Relaxed surfaces of S9Er8H8Li2 (R-3m)

Miller indices refer to the conventional cell with roughly a = 3.7 Å, c = 98.2 Å. A slab's termination, or an adsorbate's site, needn't be the most stable one. Unless it was free, the lattice is the bulk crystal's, which may come from another functional.

A (0001) slab (16 Er, 16 H, 4 Li and 18 S atoms), relaxed in r2SCAN with the first 28 atoms held:
54
Lattice="3.712 0 0 -1.856 3.2147 0 0 0 79.3145" pbc="T T F"
S 0 2.143 23.232
Er 0 0 25.063
H 1.856 1.072 25.101
S 0 2.143 26.913
Er 0 0 28.758
H 1.856 1.072 28.758
S 0 2.143 30.604
Er 0 0 32.449
H 1.856 1.072 32.45
S 0 2.143 34.294
Er 0 0 36.143
H 1.856 1.072 36.114
S 0 2.143 37.979
Li 1.856 1.072 38.823
Li 0 2.143 40.491
S 1.856 1.072 41.335
Er 0 0 43.171
H 0 2.143 43.2
S 1.856 1.072 45.02
Er 0 0 46.865
H 0 2.143 46.865
S 1.856 1.072 48.711
Er 0 0 50.557
H 0 2.143 50.557
S 1.856 1.072 52.402
H 0 2.143 54.213
Er 0 0 54.251
S 1.856 1.072 56.083
Li 0 0 7.733
S 0 2.143 8.47
H 0 0 10.338
Er 1.856 1.072 10.318
S 0 2.143 12.167
H 0 0 14.012
Er 1.856 1.072 14.012
S 0 2.143 15.858
H 0 0 17.705
Er 1.856 1.072 17.704
S 0 2.143 19.549
H 0 0 21.362
Er 1.856 1.072 21.399
Er 0 2.143 57.915
H 0 0 57.953
S 1.856 1.072 59.765
H 0 0 61.61
Er 0 2.143 61.61
S 1.856 1.072 63.456
H 0 0 65.303
Er 0 2.143 65.303
S 1.856 1.072 67.148
H 0 0 68.977
Er 0 2.143 68.996
S 1.856 1.072 70.844
Li 0 0 71.581
